Relaxed point defects in Sc11Ge10 (I4/mmm)

Each is one defect in a periodic cell, named by the atoms that it adds and removes. Nearby atoms may have rearranged, and its site needn't be the most stable one. Unless it was free, the lattice is the bulk crystal's, which may come from another functional.

One interstitial F atom (FGe40Sc44), relaxed in PBEsol with the lattice free:
85
Lattice="-10.2301 0.0484 -0.0275 0.0484 -10.2301 0.0275 0.0406 -0.0406 15.0832" pbc="T T T"
Ge -6.392 -3.766 -0.004
Sc -5.069 -8.441 1.525
Sc -1.717 -5.088 1.525
Sc -8.456 -5.023 1.523
Sc -5.135 -1.702 1.523
Ge -0.006 -10.152 1.646
Sc -5.082 -5.076 2.466
Ge -7.309 -2.849 2.65
Ge -2.956 -7.201 2.666
Ge -7.16 -7.132 2.653
Ge -3.026 -2.998 2.653
Sc -2.558 -10.174 2.823
Sc -7.622 -10.029 2.763
Sc 0.016 -7.6 2.823
Sc -0.129 -2.536 2.763
Ge -10.149 -5.024 3.749
Ge -5.134 -0.009 3.749
Ge -8.546 -1.612 4.478
Sc -5.05 -7.69 4.686
Sc -7.566 -5.118 4.724
Sc -2.468 -5.108 4.686
Sc -5.04 -2.592 4.724
Ge -2.082 -8.076 4.859
Ge -8.03 -8.021 4.866
Ge -2.137 -2.127 4.866
Sc -0.06 -10.098 5.023
F -6.882 -3.276 5.618
Sc -10.159 -3.269 5.928
Sc -6.889 0.001 5.928
Sc -3.322 -10.223 5.984
Sc -10.165 -6.787 5.957
Ge -4.899 -5.258 5.957
Ge -8.864 -8.913 7.5
Ge -5.046 -8.78 7.526
Sc -3.188 -6.969 7.531
Sc -6.848 -6.912 7.535
Ge -8.712 -5.099 7.534
Ge -1.378 -5.112 7.526
Sc -3.246 -3.31 7.535
Ge -5.059 -1.446 7.534
Ge -8.846 -1.312 7.523
Ge -1.245 -1.294 7.5
Ge -1.199 -8.959 7.558
Sc -6.746 -3.412 7.662
Sc -10.165 -3.336 9.035
Sc -6.822 0.007 9.035
Sc -10.15 -6.835 9.054
Sc -3.323 -0.008 9.054
Ge -5.022 -5.136 9.266
Sc -10.177 0.019 9.982
Ge -8.033 -8.102 10.19
Ge -2.02 -8.138 10.224
Ge -8.066 -2.092 10.197
Ge -2.056 -2.125 10.19
Sc -5.032 -7.699 10.387
Sc -7.622 -5.125 10.391
Sc -2.459 -5.126 10.387
Sc -5.033 -2.536 10.391
Ge -5.026 -10.226 11.309
Ge -10.162 -5.083 11.281
Sc -7.564 -10.212 12.225
Sc -2.486 -10.24 12.23
Sc -10.148 -7.624 12.202
Sc -10.176 -2.546 12.197
Ge -7.15 -7.215 12.395
Ge -2.923 -7.235 12.397
Ge -7.165 -2.993 12.377
Ge -2.943 -3.008 12.395
Sc -5.048 -5.11 12.578
Ge 0.084 -10.242 13.388
Sc -5.032 -8.48 13.527
Sc -8.42 -5.088 13.518
Sc -1.678 -5.126 13.527
Sc -5.07 -1.738 13.518
Sc -8.364 -8.408 15.037
Sc -1.75 -1.794 15.037
Ge -6.491 -10.206 15.057
Ge -3.573 -10.234 15.081
Sc -1.744 -8.414 15.061
Ge -10.154 -6.537 15.053
Ge -6.345 -6.4 15.058
Ge -3.767 -6.391 15.067
Ge -3.758 -3.813 15.058
Ge 0.048 -3.667 15.057
Sc -8.376 -1.782 15.063
